Relaxed structures from a DFT study of a free-standing (001) film of 6 cation layers cut from tetragonal (P42/nmc) ZrO2; indexed on a 3.6 × 3.6 × 5.2 Å cell, bare

They can include metastable forms, forms that only their symmetry keeps from distorting, and reference structures, such as a clean host or a free molecule. Many lattices were held, and may come from another functional. Learned potentials proposed many of the starting structures, and made any amorphous part.

A film (24 O and 12 Zr atoms), relaxed in r2SCAN+rVV10:
36
Lattice="5.0837 0 0 0 5.0837 0 0 0 29" pbc="T T F"
O 1.226 1.316 6.98
O 3.767 3.858 6.98
Zr 2.496 0.045 7.92
Zr 5.038 2.587 7.92
O 3.769 1.314 8.855
O 1.227 3.856 8.855
O 1.227 1.315 9.594
O 3.768 3.857 9.594
Zr 5.033 0.05 10.565
Zr 2.491 2.592 10.565
O 3.762 1.32 11.562
O 1.22 3.862 11.562
O 1.219 1.32 12.187
O 3.761 3.862 12.187
Zr 2.489 0.048 13.191
Zr 5.031 2.59 13.191
O 3.757 1.322 14.201
O 1.215 3.864 14.201
O 1.215 1.322 14.799
O 3.757 3.864 14.799
Zr 5.031 0.048 15.809
Zr 2.489 2.59 15.809
O 3.759 1.318 16.813
O 1.217 3.86 16.813
O 1.217 1.317 17.438
O 3.759 3.859 17.438
Zr 2.486 0.045 18.434
Zr 5.028 2.587 18.434
O 3.762 1.311 19.406
O 1.221 3.853 19.406
O 1.222 1.309 20.145
O 3.764 3.851 20.145
Zr 5.034 0.039 21.08
Zr 2.492 2.581 21.08
O 3.763 1.31 22.02
O 1.221 3.852 22.02
